Relaxed structures from a DFT study of Ruddlesden-Popper Sr3Ti2O7 with 1 La for Sr and 1 Sc for Ti in 2 formula units; lowest arrangement found, stress-free

They can include metastable forms, forms that only their symmetry keeps from distorting, and reference structures, such as a clean host or a free molecule. Many lattices were held, and may come from another functional. Learned potentials proposed many of the starting structures, and made any amorphous part.

A crystal, started in the Ruddlesden–Popper n = 2 structure (1 La, 14 O, 1 Sc, 5 Sr and 3 Ti atoms), loosely relaxed in PBEsol with the lattice free:
24
Lattice="3.9383 3.9506 -0.0054 3.9093 -3.9216 0.0131 -1.9792 -1.9508 -10.135" pbc="T T T"
O 5.673 -1.991 -10.107
Sr 0.012 -0.015 -10.106
Sr 3.937 0.028 -10.093
O 2.12 -1.819 -10.029
O -0.021 -1.925 -8.28
O 1.931 -3.886 -8.228
Ti 1.983 -1.957 -8.16
O 1.957 0.048 -8.064
Ti 1.969 1.976 -8.115
O 3.903 -1.93 -7.999
Sr -0.018 -0.018 -6.402
Sr 3.946 0.072 -6.417
O 5.982 -1.802 -6.207
O 1.82 -2.012 -6.111
O 3.671 -0.164 -4.045
O 0.255 0.021 -3.977
Sr 5.842 -1.941 -3.74
La 1.951 -1.78 -3.733
O 5.952 0.259 -2.218
O 3.789 2.058 -2.075
Sc 3.942 0.04 -1.959
Ti 3.9 -3.898 -1.908
O 4.087 -1.999 -1.873
O 1.913 -0.168 -1.784

A crystal, started in the Ruddlesden–Popper n = 2 structure (1 La, 14 O, 1 Sc, 5 Sr and 3 Ti atoms), loosely relaxed in PBEsol with the lattice free:
24
Lattice="3.9255 3.9368 0.0012 3.898 -3.9093 -0.0145 -1.9453 -1.989 -10.2034" pbc="T T T"
O -1.707 -1.935 -10.171
O 1.778 -2.177 -10.15
O 3.946 -1.985 -8.44
O 2.053 -0.034 -8.401
Ti 5.872 -1.914 -8.253
O 1.936 -3.957 -8.172
Ti 1.949 -1.939 -8.234
O 0.033 -1.963 -8.106
Sr 3.928 -3.874 -6.492
Sr 3.907 -0.022 -6.48
O 2.134 -1.912 -6.305
O 1.869 1.799 -6.303
O 4.053 0.135 -4.093
O 3.773 -4.006 -4
Sr 1.974 -2.031 -3.845
Sr 2.042 1.932 -3.839
O 4.209 -2.025 -2.072
O 1.92 -0.321 -2.064
Ti 0.026 0 -2.067
Sc 3.942 0.007 -2.054
O 3.697 2.033 -1.829
O 5.956 0.341 -1.746
La 1.924 -1.843 -0.058
Sr 5.842 -1.895 -0.047

A crystal, started in the Ruddlesden–Popper n = 2 structure (1 La, 14 O, 1 Sc, 5 Sr and 3 Ti atoms), loosely relaxed in PBEsol with the lattice free:
24
Lattice="3.9368 3.9513 0.012 3.918 -3.9325 -0.0088 -1.9727 -2.003 -10.1461" pbc="T T T"
O -1.78 -1.936 -10.062
O 1.754 -2.106 -10.025
O 3.923 -2.03 -8.315
Ti 1.925 -1.941 -8.198
Ti 5.891 -1.927 -8.219
O 1.962 -0.033 -8.187
O 1.949 -3.98 -8.041
O -0.012 -1.916 -7.893
La 3.914 -3.789 -6.429
Sr 3.899 -0.04 -6.397
O 5.639 -2.155 -6.178
O 2.208 -2.018 -6.18
O 3.799 -4.024 -4.042
O 4.067 0.126 -4.042
Sr 1.929 -2.021 -3.74
Sr 5.898 -1.942 -3.741
O 1.892 -0.042 -2.086
O 3.95 -2.038 -2.02
Ti 0.005 -0.009 -2.048
Sc 3.921 0.005 -2.026
O 5.957 0.046 -1.787
O 3.891 2.043 -1.834
Sr 1.951 -1.96 -0.099
Sr 5.879 -1.933 -0.089

A crystal, started in the Ruddlesden–Popper n = 2 structure (1 La, 14 O, 1 Sc, 5 Sr and 3 Ti atoms), relaxed in PBEsol with the lattice free:
24
Lattice="3.9493 3.9368 -0.0041 3.9305 -3.918 -0.0044 -1.9636 -1.9689 -10.141" pbc="T T T"
O 2.089 -1.803 -10.044
O 1.941 1.74 -10.028
O 2.012 -3.956 -8.3
O 0.031 -1.993 -8.176
Ti 1.949 -1.959 -8.212
Ti 1.952 1.934 -8.19
O 3.972 -1.979 -8.034
O 1.933 -0.024 -7.896
La 3.809 -3.947 -6.418
Sr 3.994 0.008 -6.399
O 1.999 -2.226 -6.168
O 6.082 -1.755 -6.165
O 0.128 0.09 -4.122
O 3.864 -0.149 -3.96
Sr 2.012 -1.969 -3.732
Sr 1.959 1.922 -3.726
Ti 3.953 -0.012 -2.075
O 3.982 1.887 -2.087
Sc 0.019 -0.03 -1.999
O 5.871 -0.037 -2.016
O 3.931 -1.923 -1.794
O 2.048 0.001 -1.844
Sr 1.977 -1.972 -0.083
Sr 1.972 1.953 -0.084

A crystal, started in the Ruddlesden–Popper n = 2 structure (1 La, 14 O, 1 Sc, 5 Sr and 3 Ti atoms), relaxed in r2SCAN+rVV10 with the lattice free:
24
Lattice="3.9447 3.9373 -0.0027 3.9317 -3.9243 -0.0026 -1.9654 -1.9685 -10.1965" pbc="T T T"
O 2.069 -1.848 -10.099
O 1.94 1.797 -10.082
O 2.005 -3.956 -8.305
Ti 1.957 -1.976 -8.263
O 0.026 -1.988 -8.218
Ti 1.957 1.93 -8.24
O 3.966 -1.992 -8.092
O 1.941 -0.022 -7.997
La 3.84 -3.964 -6.445
Sr 3.977 -0.004 -6.428
O 1.986 -2.163 -6.204
O 6.054 -1.802 -6.2
O 0.103 0.057 -4.141
O 3.883 -0.113 -3.974
Sr 1.999 -1.976 -3.749
Sr 1.967 1.928 -3.743
Ti 3.952 -0.016 -2.078
O 3.965 1.886 -2.05
Sc 0.017 -0.029 -2.004
O 5.866 -0.027 -2.008
O 2.046 -0.014 -1.869
O 3.942 -1.926 -1.835
Sr 1.98 -1.983 -0.077
Sr 1.975 1.946 -0.081

A crystal, started in the Ruddlesden–Popper n = 2 structure (1 La, 14 O, 1 Sc, 5 Sr and 3 Ti atoms), relaxed in LDA with the lattice free:
24
Lattice="3.9118 3.901 -0.0038 3.8894 -3.8786 -0.0038 -1.946 -1.9505 -10.0447" pbc="T T T"
O 2.069 -1.785 -9.961
O 1.91 1.727 -9.938
O 1.981 -3.913 -8.219
O 0.022 -1.968 -8.107
Ti 1.94 -1.945 -8.136
Ti 1.945 1.914 -8.114
O 3.923 -1.963 -7.956
O 1.917 -0.021 -7.833
La 3.787 -3.913 -6.355
Sr 3.954 0.007 -6.336
O 1.958 -2.185 -6.109
O 6.013 -1.743 -6.104
O 0.129 0.092 -4.079
O 3.823 -0.148 -3.926
Sr 1.99 -1.947 -3.692
Sr 1.941 1.905 -3.686
O 3.935 1.874 -2.065
Sc 0.019 -0.028 -1.979
Ti 3.914 -0.01 -2.046
O 5.813 -0.026 -1.997
O 3.898 -1.903 -1.77
O 2.026 -0.005 -1.817
Sr 1.96 -1.955 -0.08
Sr 1.96 1.932 -0.083
